Relaxed structures from a DFT study of one C atom on free-standing graphene with a six-atom hole (one ring) whose 6 rim atoms are replaced by N

They can include metastable forms, forms that only their symmetry keeps from distorting, and reference structures, such as a clean host or a free molecule. Many lattices were held, and may come from another functional. Learned potentials proposed many of the starting structures, and made any amorphous part.

A sheet (61 C and 6 N atoms), relaxed in r2SCAN+rVV10:
67
Lattice="14.7365 0 0 -7.3683 12.7622 0 0 0 14" pbc="T T F"
C 3.59 0.742 0.022
C 6.117 0.708 0.02
C 8.603 0.708 0.02
C 11.127 0.74 0.021
C 0.043 1.439 0.021
C 4.867 1.412 0.021
C 7.36 1.413 0.02
C 9.851 1.411 0.02
N 12.287 1.436 0.021
N 2.429 1.453 0.022
N 0.014 2.76 0.02
C 2.464 2.803 0.021
C 4.9 2.835 0.021
C 7.364 2.838 0.02
C 9.83 2.831 0.02
C 12.271 2.786 0.02
C -1.243 3.514 0.019
C 1.249 3.532 0.02
C 3.684 3.549 0.021
C 6.135 3.547 0.02
C 8.593 3.546 0.02
C 11.05 3.541 0.019
C -1.221 4.923 0.019
C 1.22 4.936 0.02
C 3.682 4.97 0.02
C 6.139 4.969 0.021
C 8.592 4.968 0.02
C 11.051 4.962 0.019
C -2.458 5.659 0.019
C -0.003 5.661 0.019
C 2.455 5.668 0.02
C 4.912 5.687 0.021
C 7.365 5.681 0.02
C 9.819 5.683 0.019
C -2.462 7.086 0.019
C -0.005 7.078 0.019
C 2.456 7.093 0.02
C 4.915 7.107 0.021
C 7.365 7.11 0.021
C 9.816 7.103 0.02
C -3.693 7.807 0.02
C -1.233 7.801 0.019
C 1.224 7.802 0.02
C 3.686 7.811 0.02
C 6.144 7.83 0.021
C 8.585 7.829 0.021
C -3.706 9.236 0.02
C -1.236 9.219 0.02
C 1.224 9.219 0.02
C 3.696 9.238 0.021
C 6.2 9.263 0.022
C 8.528 9.262 0.022
C -2.477 9.937 0.02
C -0.006 9.929 0.02
C 2.464 9.937 0.02
N 7.364 9.929 0.023
C -4.924 10.003 0.022
C 4.913 10.004 0.022
N -4.922 11.343 0.022
N 4.908 11.344 0.022
C -2.489 11.356 0.021
C -0.007 11.351 0.02
C 2.475 11.355 0.02
C -3.765 12.025 0.022
C 3.749 12.021 0.021
C -1.246 12.057 0.02
C 1.231 12.056 0.02

A sheet (61 C and 6 N atoms), relaxed in r2SCAN+rVV10:
67
Lattice="14.7365 0 0 -7.3683 12.7622 0 0 0 14" pbc="T T F"
C 3.485 0.738 0.019
C 6.052 0.711 0.019
C 8.566 0.705 0.02
C 11.1 0.72 0.023
C 0.779 1.352 0.019
C 4.772 1.416 0.018
C 7.318 1.409 0.019
C 9.824 1.397 0.021
N 12.273 1.358 0.023
N 2.243 1.577 0.018
N 0.242 2.732 0.017
C 12.336 2.703 0.02
C 4.896 2.848 0.016
C 7.365 2.83 0.018
C 9.851 2.808 0.02
C 2.489 2.943 0.015
C -1.106 3.388 0.018
C 6.135 3.543 0.016
C 8.606 3.527 0.019
C 11.104 3.492 0.02
C 1.301 3.628 0.015
C 3.713 3.6 0.015
C -1.162 4.842 0.018
C 8.611 4.947 0.019
C 11.089 4.914 0.019
C 1.258 5.017 0.015
C 3.709 5.016 0.014
C 6.152 4.97 0.016
C -2.413 5.598 0.019
C 9.849 5.647 0.02
C 0.017 5.665 0.017
C 2.487 5.722 0.015
C 4.937 5.709 0.015
C 7.383 5.667 0.018
C -2.441 7.043 0.02
C -0.002 7.086 0.017
C 2.473 7.132 0.016
C 4.932 7.126 0.017
C 7.378 7.096 0.019
C 9.835 7.068 0.021
C -3.675 7.772 0.021
C -1.234 7.795 0.019
C 1.225 7.814 0.017
C 3.703 7.836 0.017
C 6.161 7.833 0.019
C 8.601 7.8 0.022
C -3.705 9.208 0.022
C -1.251 9.218 0.02
C 1.214 9.228 0.019
C 8.533 9.233 0.024
C 3.701 9.254 0.02
C 6.209 9.265 0.023
C -2.496 9.936 0.021
C -0.023 9.933 0.02
C 2.454 9.939 0.02
N 7.378 9.915 0.026
C -4.929 9.975 0.024
C 4.917 10.011 0.023
N -4.962 11.309 0.024
N 4.895 11.349 0.025
C -2.53 11.364 0.021
C -0.036 11.354 0.02
C 2.453 11.35 0.021
C -3.829 12.036 0.022
C 3.727 12.008 0.023
C -1.291 12.062 0.02
C 1.202 12.053 0.021
